Relaxed structures: amorphous Zn44Ga27Sn20Si9 oxide

A learned potential made each cell by melting and quenching, and DFT then relaxed it at 0 K.

A cell of the glass, with its volume free (Ga12O60Si4Sn8Zn18), relaxed in r2SCAN+rVV10:
102
Lattice="10.6598 0 0 0 10.6598 0 0 0 10.6598" pbc="T T T"
Sn 6.453 3.465 0.093
O 1.766 0.316 0.391
O 5.964 7.955 0.454
Zn 5.432 0.698 0.556
Zn 9.592 3.342 0.691
O 7.088 1.729 0.833
Zn 9.711 8.366 0.826
O 1.093 8.41 0.919
Si 3.358 3.761 1.102
Ga 6.757 6.356 1.057
O 8.674 6.615 1.091
O 9.965 1.55 1.196
O 4.714 2.847 1.206
O 4.133 10.156 1.205
Zn 2.084 6.689 1.513
O 2 3.004 1.591
Ga 2.368 9.613 1.645
Sn 8.407 0.407 1.694
O 6.744 4.551 1.786
Zn 1.03 1.336 1.952
O 3.463 5.094 2.047
Sn 5.281 8.819 2.166
O 6.65 10.328 2.347
O 0.658 5.722 2.433
O 3.291 8.027 2.373
O 9.262 3.992 2.487
O 9.319 9.42 2.525
Ga 9.496 5.866 2.569
O 6.075 7.027 2.751
Zn 5.768 3.386 2.957
O 1.83 0.026 3.139
Zn 1.311 4.07 3.116
O 8.365 1.621 3.474
Si 9.174 3.001 3.803
O 5.199 1.872 3.977
O 0.12 2.738 4.147
Zn 3.798 5.255 4.081
O 8.58 6.562 4.068
O 0.589 8.092 4.113
O 4.858 9.344 4.116
Zn 6.721 0.677 4.18
Ga 6.737 6.197 4.215
Zn 3.231 8.284 4.303
O 5.67 4.698 4.503
Sn 9.377 8.801 4.452
O 2.731 3.656 4.653
Ga 1.417 10.566 4.943
O 8.367 3.797 4.959
O 7.64 9.676 5.006
Ga 3.818 2.123 5.142
O 2.925 6.567 5.149
O 10.28 10.453 5.309
Ga 6 9.075 5.511
O 0.3 5.087 5.565
Sn 1.004 6.965 5.675
O 6.108 7.243 5.656
O 2.182 1.425 5.771
Zn 6.574 3.395 5.905
O 2.428 9.258 5.858
Sn 1.128 3.257 5.984
Zn 9.032 5.311 6.093
O 7.28 1.466 6.241
O 9.66 7.602 6.201
Zn 9.136 0.884 6.372
O 4.849 2.341 6.685
O 5.167 10.081 6.845
O 10.253 2.473 6.985
O 7.092 4.946 7.078
Ga 5.833 6.443 7.276
Ga 3.511 9.304 7.364
O 4.51 5.203 7.584
O 1.481 7.195 7.584
O 2.095 4.158 7.675
Sn 6.222 1.026 7.895
O 8.674 9.651 7.9
Ga 9.038 7.806 7.96
O 9.371 5.719 8.082
O 4.333 7.738 8.076
Zn 4.223 3.386 8.182
Sn 2.961 6.118 8.308
O 7.173 7.326 8.362
Zn 9.418 2.957 8.591
O 8.293 1.302 8.76
O 2.268 1.689 8.833
Ga 7.697 5.373 8.847
O 2.383 9.721 8.8
O 0.035 0.253 9.06
O 5.701 2.587 9.114
Si 9.092 10.589 9.159
Ga 1.743 3.337 9.347
Zn 5.982 8.617 9.357
O 5.752 10.502 9.407
Si 1.614 0.363 9.463
Zn 0.033 5.872 9.535
O 10.074 7.771 9.526
Zn 1.305 8.273 9.612
O 0.141 3.911 9.904
O 8.285 3.859 9.892
O 6.234 5.414 10.045
O 1.986 6.381 10.025
O 3.265 4.047 10.132
O 8.682 9.973 10.607

A cell of the glass, with its volume free (Ga10O57Si4Sn8Zn18), relaxed in r2SCAN+rVV10:
97
Lattice="10.6102 0 0 0 10.6102 0 0 0 10.6102" pbc="T T T"
O 6.997 6.188 0.011
O 0.668 2.544 0.374
Si 1.566 3.936 0.415
Sn 1.529 0.591 0.542
Ga 6.389 7.918 0.482
Zn 9.395 9.145 0.574
Sn 9.184 1.983 0.718
O 4.688 9.041 0.694
O 10.206 0.231 0.799
O 7.441 9.598 0.802
Sn 6.932 4.349 0.882
Sn 5.768 0.449 1.198
O 10.262 7.619 1.195
O 4.193 1.635 1.287
O 7.132 1.999 1.431
O 2.464 7.043 1.542
O 2.129 4.086 1.975
O 5.279 4.577 1.994
O 5.889 7.454 2.231
Ga 4.017 7.948 2.225
O 1.794 0.999 2.52
O 8.089 4.855 2.512
O 9.436 2.019 2.733
Zn 3.355 2.48 2.789
Ga 2.108 5.748 2.848
O 6.113 0.022 3.131
Zn 10.299 7.589 3.128
Zn 7.631 1.282 3.299
Zn 6.742 8.83 3.269
Si 4.901 5.133 3.449
O 3.73 9.328 3.366
O 3.778 6.339 3.49
Zn 0.509 1.816 3.718
Ga 7.782 6.068 3.85
Zn 2.069 10.093 3.829
Zn 8.918 3.595 3.889
O 0.738 6.157 3.942
O 0.405 9.16 3.929
O 8.282 7.846 4.01
O 4.08 3.959 4.217
O 3.759 1.473 4.379
O 6.051 5.72 4.449
O 7.356 2.568 4.674
Ga 4.636 10.401 4.748
O 0.11 3.32 4.88
O 8.268 10.418 4.921
O 8.842 5.267 5.14
O 5.731 8.789 5.128
Ga 10.048 9.915 5.231
O 0.29 0.865 5.539
Zn 0.206 5.214 5.525
Sn 4.698 2.703 5.7
Zn 5.177 6.936 5.763
O 2.939 10.127 5.774
O 5.622 0.937 6.029
Ga 7.479 1.284 6.085
Sn 7.539 8.741 6.054
Zn 7.748 4.452 6.437
Ga 10.407 2.565 6.611
Zn 2.6 8.52 6.646
O 9.557 8.565 6.584
O 6.002 3.831 6.732
O 3.485 6.81 6.714
O 6.914 7.027 6.803
Zn 1.823 0.536 6.998
O 8.572 2.503 7.059
O 3.595 3.095 7.329
O 0.339 4.465 7.342
O 7.467 10.326 7.291
O 1.113 9.295 7.667
O 0.916 1.889 7.911
Zn 1.923 3.542 8.143
Si 10.312 8.629 8.09
Zn 4.918 4.184 8.308
O 8.138 5.088 8.298
Si 3.804 7.015 8.346
O 4.012 8.643 8.37
O 5.094 6.085 8.647
Ga 6.966 6.496 8.676
O 10.57 7.197 8.843
Zn 7.739 3.082 8.86
Zn 9.993 5.227 8.927
O 9.366 9.405 9.153
Sn 7.427 10.205 9.245
O 2.604 6.591 9.286
O 6.753 8.292 9.259
O 8.305 1.329 9.615
O 2.898 0.812 9.676
O 5.556 0.333 9.765
O 5.929 3.442 9.842
Ga 3.759 9.756 9.8
O 2.767 3.717 9.955
Zn 4.227 2.328 10.064
O 8.694 3.784 10.595
O 0.641 5.21 10.593
Sn 1.229 7.269 10.562
O 1.948 9.239 10.604

A cell of the glass, with its volume free (Ga12O61Si3Sn9Zn19), relaxed in r2SCAN+rVV10:
104
Lattice="10.7249 0 0 0 10.7249 0 0 0 10.7249" pbc="T T T"
O 0.866 5.168 0.06
O 4.984 1.539 0.165
O 6.692 4.51 0.169
Ga 5.103 5.476 0.333
O 8.137 0.286 0.485
Zn 3.62 2.938 0.61
Zn 1.261 0.608 0.786
Ga 2.505 8.644 0.764
O 1.626 2.713 0.859
O 9.081 5.961 1.112
Ga 5.488 8.749 1.135
O 7.326 8.476 1.217
O 2.937 10.456 1.316
Zn 6.561 1.155 1.38
Sn 8.08 4.259 1.587
O 9.403 2.734 1.693
Sn 9.037 9.645 1.671
Zn 1.053 4.417 1.859
O 4.109 7.997 2.063
O 4.952 5.28 2.223
O 0.019 10.647 2.191
O 6.754 2.855 2.318
O 1.531 8.072 2.255
O 5.572 10.384 2.314
O 3.93 2.472 2.491
Zn 7.98 7.097 2.523
Ga 3.923 0.605 2.688
O 9.547 8.186 2.928
Ga 3.724 6.493 2.982
O 8.164 0.24 3.12
Ga 5.25 3.619 3.071
O 2.304 5.294 3.138
O 7.782 5.341 3.312
Zn 9.478 1.698 3.383
Sn 1.381 9.573 3.525
O 10.699 4.767 3.617
O 2.349 0.599 3.671
O 7.028 8.318 3.958
Sn 6.647 10.29 4.209
Ga 9.046 4.7 4.475
Si 1.335 5.197 4.462
O 5.014 0.679 4.602
O 8.417 2.995 4.684
Zn 9.146 8.533 4.735
O 0.093 1.626 4.834
O 4.065 6.488 4.827
Zn 2.047 2.011 4.885
O 5.06 3.718 4.873
O 2.978 9.036 4.851
Zn 5.64 7.61 5.03
O 0.159 9.462 5.109
O 1.75 3.924 5.417
O 1.216 6.547 5.359
O 8.323 10.218 5.699
Zn 5.063 2.106 6.013
O 6.348 6.088 5.981
O 5.754 9.395 6.016
Ga 3.892 10.227 5.961
Sn 10.175 0.33 6.188
O 9.559 5.145 6.236
Zn 2.81 7.568 6.155
Sn 4.638 5.053 6.325
O 3.116 1.186 6.387
Ga 8.138 2.857 6.475
O 8.871 7.775 6.56
Zn 0.247 3.512 6.696
O 6.876 1.555 6.797
Zn 10.691 6.83 6.818
Ga 7.398 9.159 7.076
O 9.681 2.1 7.211
Sn 7.833 6.175 7.271
O 7.341 4.217 7.441
O 4.545 3.427 7.451
O 3.628 6.325 7.543
O 3.33 9.155 7.55
O 0.386 10.274 7.764
Zn 3.058 2.369 7.99
O 6.664 7.813 8.152
Si 6.991 0.943 8.322
O 1.465 3.484 8.252
O 8.012 10.384 8.363
O 5.445 0.502 8.484
O 0.606 6.628 8.578
Ga 2.051 9.964 8.607
Zn 4.538 7.905 8.916
O 8.494 6.15 9.154
O 3.026 0.794 9.271
Zn 7.514 4.009 9.291
Zn 2.464 5.857 9.267
O 7.477 2.013 9.414
Zn 10.094 10.02 9.424
Si 4.536 0.405 9.845
Sn 0.562 3.241 9.966
O 9.347 3.652 10.03
Zn 7.459 7.693 10.04
O 10.62 1.246 10.071
O 2.988 7.506 10.128
Sn 10.172 6.543 10.231
O 1.268 9.584 10.224
O 3.702 4.572 10.312
O 4.835 9.601 10.296
O 5.629 7.137 10.545
O 9.475 8.488 10.485
Ga 8.957 1.841 10.67

A cell of the glass, with its volume free (Ga10O57Si4Sn8Zn18), relaxed in r2SCAN+rVV10:
97
Lattice="10.5778 0 0 0 10.5778 0 0 0 10.5778" pbc="T T T"
O 1.301 5.208 0.115
O 8.033 8.52 0.078
Zn 10.175 0.924 0.223
Si 2.17 3.829 0.28
Ga 9.887 8.547 0.342
Sn 7.099 10.397 0.426
Ga 10.041 5.158 0.471
Ga 5.189 4.82 0.612
O 5.294 6.793 0.657
O 0.399 9.827 1.019
Zn 1.853 6.91 1.073
Si 4.038 0.027 1.299
O 10.458 7.044 1.313
O 5.523 0.722 1.411
O 7.563 2.735 1.41
O 7.842 6.121 1.605
O 4.283 9.009 1.669
O 10.371 1.909 1.872
O 2.22 3.404 1.866
Si 4.595 7.455 2.045
O 8.189 10.418 2.042
O 3 0.681 2.339
O 9.928 4.641 2.252
O 3.255 6.561 2.309
O 5.156 4.316 2.378
Ga 1.48 1.766 2.555
Ga 8.994 3.017 2.638
Zn 6.005 2.423 2.716
Sn 9.392 6.525 2.998
Zn 6.645 5.401 3.117
Zn 3.413 4.701 3.176
O 5.604 7.318 3.288
O 8.713 8.331 3.62
Si 8.409 9.926 3.557
O 7.433 3.446 3.741
O 9.578 0.188 4.226
Zn 0.769 4.464 4.194
O 0.368 6.357 4.239
O 1.593 1.629 4.385
O 5.154 1.725 4.362
O 9.921 3.215 4.39
O 8.04 5.871 4.381
O 7.001 10.104 4.416
Zn 3.397 0.865 4.551
Zn 5.467 8.796 4.588
O 2.555 4.369 4.783
O 3.774 9.6 5.02
Ga 6.551 1.107 5.37
Sn 10.36 1.548 5.414
Ga 8.117 4.057 5.378
Zn 8.09 7.523 5.415
O 8.137 2.001 5.919
Zn 0.14 6.505 6.165
O 3.758 6.855 6.171
O 6.354 7.916 6.165
O 6.512 4.638 6.343
Ga 3.097 8.61 6.398
O 9.302 4.97 6.484
Zn 2.717 5.13 6.506
O 0.704 0.195 6.571
O 9.421 7.818 6.66
Sn 5.483 6.238 6.941
O 1.446 8.101 7.003
O 6.113 0.431 7.068
O 0.182 2.635 7.226
O 3.145 1.566 7.585
Sn 10.373 9.288 7.604
O 4.271 4.776 7.741
O 1.083 5.368 7.707
Zn 6.888 9.091 7.703
Zn 8.03 1.259 7.845
O 8.547 10.033 7.818
Zn 6.14 3.599 7.959
O 3.931 9.217 7.952
Ga 1.366 1.471 8.069
Sn 9.892 4.233 8.186
O 8.023 3.156 8.351
Sn 4.612 0.467 8.482
Zn 3.625 3.211 8.699
Zn 1.526 6.938 8.738
O 6.165 7.142 8.685
O 0.579 0.234 9.148
O 5.363 2.234 9.121
O 0.077 8.186 9.283
O 9.124 5.876 9.542
Zn 4.513 8.111 9.531
O 5.902 9.739 9.539
O 1.858 2.739 9.704
O 8.287 1.061 10.024
O 9.809 3.483 10.133
O 6.621 4.635 10.067
O 2.669 7.783 10.091
Ga 7.92 2.993 10.23
Zn 1.792 9.608 10.188
O 3.472 0.119 10.345
Sn 7.369 6.593 10.27
O 3.66 4.334 10.434

A cell of the glass, with its volume free (Ga12O60Si4Sn8Zn18), relaxed in r2SCAN+rVV10:
102
Lattice="10.7014 0 0 0 10.7014 0 0 0 10.7014" pbc="T T T"
O 8.232 1.083 0.19
Zn 7.597 9.706 0.165
O 1.791 9.708 0.339
O 3.971 4.282 0.388
Sn 6.586 5.01 0.427
Sn 9.183 7.171 0.467
O 9.521 9.195 0.682
O 0.629 4.905 0.838
O 3.854 0.462 0.969
O 10.605 1.447 1.052
O 7.373 7.957 1.148
O 8.435 5.37 1.151
Sn 1.902 0.943 1.279
O 6.56 3.153 1.477
O 5.447 5.912 1.893
O 10.629 7.138 1.973
O 4.402 8.683 2.025
Ga 3.799 4.999 2.063
Si 0.712 5.702 2.217
Ga 5.956 7.629 2.235
Zn 10.492 9.221 2.383
Ga 4.816 10.514 2.37
O 6.692 10.663 2.42
O 1.831 2.555 2.551
O 2.298 6.063 2.622
Zn 7.254 1.849 2.753
O 1.028 10.613 2.778
Zn 8.854 4.373 2.888
Zn 0.063 1.806 3.219
O 0.015 4.844 3.421
O 8.953 2.406 3.499
O 4.175 4.147 3.617
O 3.881 0.501 3.788
O 6.711 7.952 3.92
Ga 7.443 9.669 3.867
O 7.394 4.946 4.038
O 9.254 9.586 4.005
Zn 2.491 7.319 4.129
Zn 2.495 3.169 4.231
Ga 5.823 4.074 4.402
Zn 2.1 10.469 4.397
O 6.301 2.255 4.504
O 1.296 8.672 4.642
Zn 7.869 6.664 4.815
O 9.793 6.834 4.858
O 4.219 7.376 4.915
O 1.077 1.432 4.983
O 6.166 10.193 5.14
Ga 10.263 8.56 5.264
Sn 4.86 1.139 5.425
Zn 8.484 2.413 5.417
O 1.86 4.725 5.519
Ga 0.052 5.313 5.453
Ga 5.071 8.795 5.703
O 3.471 2.546 5.871
O 9.518 4.091 6.029
O 3.582 10.026 6.097
O 5.651 4.576 6.204
Zn 4.487 6.037 6.196
Si 0.618 1.336 6.525
O 9.693 1.153 6.57
Zn 7.643 4.747 6.679
O 7.715 6.638 6.85
O 9.652 8.831 6.982
O 1.382 0.094 7.216
O 7.691 2.869 7.196
Sn 2.591 3.835 7.235
O 5.504 1.125 7.267
O 0.097 6.148 7.29
O 0.939 2.672 7.406
Si 2.619 9.789 7.433
O 2.023 8.324 7.509
O 5.503 8.555 7.467
O 3.318 5.859 7.671
Zn 9.573 3.17 7.819
Ga 9.315 7.182 7.811
Zn 9.007 10.486 7.781
Zn 5.898 3.005 7.916
Zn 6.548 7.332 8.534
O 4.124 3.566 8.552
Sn 1.573 6.722 8.573
Sn 5.604 10.352 8.603
O 3.493 10.134 8.778
O 7.547 10.003 8.869
O 1.724 4.689 9.045
O 10.233 0.345 9.287
O 8.286 6.963 9.366
Ga 3.942 5.366 9.506
O 6.97 3.766 9.593
O 0.041 7.514 9.611
O 9.94 2.932 9.727
O 5.63 6.099 9.71
O 5.506 1.332 9.833
Zn 0.226 9.407 9.987
O 2.997 7.085 10.074
Zn 3.938 2.385 10.203
O 5.504 9.153 10.246
O 2.055 2.146 10.349
Ga 0.937 3.607 10.332
Si 9.757 1.414 10.399
Ga 6.875 2.23 10.578
Sn 3.592 8.972 10.694

A cell of the glass, with its volume free (Ga12O61Si3Sn9Zn19), relaxed in r2SCAN+rVV10:
104
Lattice="10.8762 0 0 0 10.8762 0 0 0 10.8762" pbc="T T T"
Si 2.534 3.158 0.072
O 9.632 5.612 0.068
Ga 6.682 6.257 0.069
Sn 5.627 2.842 0.34
Sn 8.959 1.191 0.382
O 1.394 4.31 0.359
O 0.043 0.848 0.581
O 5.003 6.975 0.586
Zn 5.974 10.585 0.576
Zn 8.7 4.113 0.839
O 9.175 8.509 1.017
Sn 10.586 7.056 1.118
O 4.957 1.166 1.312
O 7.442 2.469 1.269
Zn 0.977 10.005 1.291
Zn 4.256 5.352 1.369
O 2.451 2.281 1.46
O 7.552 5.649 1.566
O 6.606 9.049 1.62
O 9.818 2.74 2.054
O 5.324 3.846 2.128
O 3.554 9.683 2.093
Ga 0.684 1.934 2.182
O 0.803 8.321 2.167
Zn 4.967 8.31 2.217
O 8.492 0.303 2.279
Ga 3.358 0.659 2.278
Zn 1.652 4.772 2.392
O 0.044 5.849 2.674
O 1.458 0.345 2.788
O 3.179 5.816 2.863
Sn 8.149 9.166 2.854
Sn 8.188 2.174 3.161
Si 7.609 5.83 3.197
Zn 2.406 8.668 3.294
O 8.578 7.152 3.429
Ga 5.007 2.907 3.638
O 1.034 3.256 3.563
O 8.307 4.39 3.685
O 6.135 6.14 3.729
O 3.781 1.522 3.943
Zn 10.272 4.372 3.872
Zn 10.655 7.501 4.123
O 4.277 8.021 4.07
O 9.685 9.416 4.132
O 6.582 2.159 4.318
O 6.897 9.366 4.541
Sn 4.288 6.028 4.562
O 9.08 1.574 4.87
O 1.367 8.39 4.865
Ga 10.192 0.077 5.03
O 4.542 4.092 4.983
Zn 1.965 2.19 5.067
O 10.47 5.737 5.325
O 1.04 0.436 5.589
Zn 4.407 0.805 5.739
Sn 5.303 8.797 5.674
O 2.684 6.041 5.811
Ga 1.843 9.667 6.04
Ga 7.381 1.984 6.095
Zn 8.146 9.04 6.051
O 3.681 9.915 6.111
Ga 1.167 5.168 6.226
O 0.935 3.347 6.323
O 5.191 6.87 6.414
O 6.093 0.794 6.642
O 3.44 2.185 6.641
O 8.291 7.214 6.642
O 9.536 10.204 6.663
Ga 4.711 3.579 6.801
O 6.541 3.6 6.972
Ga 9.56 6.027 6.961
O 6.439 9.154 7.293
O 8.606 2.14 7.468
Zn 10.481 2.411 7.568
Zn 3.583 6.346 7.584
O 0.971 9.212 7.675
O 0.461 6.087 7.759
Zn 6.775 7.29 7.815
Zn 2.355 3.059 8.043
O 3.721 4.507 8.009
Si 10.416 10.032 8.019
O 9.037 4.883 8.313
Zn 5.981 0.116 8.442
O 10.824 0.638 8.501
Sn 7.63 3.402 8.737
O 3.239 7.698 8.812
O 0.626 3.382 8.897
O 9.729 9.019 9.059
Ga 1.59 8.316 9.288
O 6.235 2.021 9.471
Sn 0.061 5.105 9.538
O 7.22 7.52 9.72
O 2.634 2.051 9.767
O 5.15 10.039 9.832
Zn 1.326 0.675 9.85
Zn 4.523 8.333 10.038
O 9.04 2.854 10.142
O 6.625 4.543 10.196
O 0.824 6.943 10.286
Ga 8.349 8.92 10.261
O 1.722 9.75 10.397
O 7.812 10.692 10.377
O 3.946 3.974 10.844
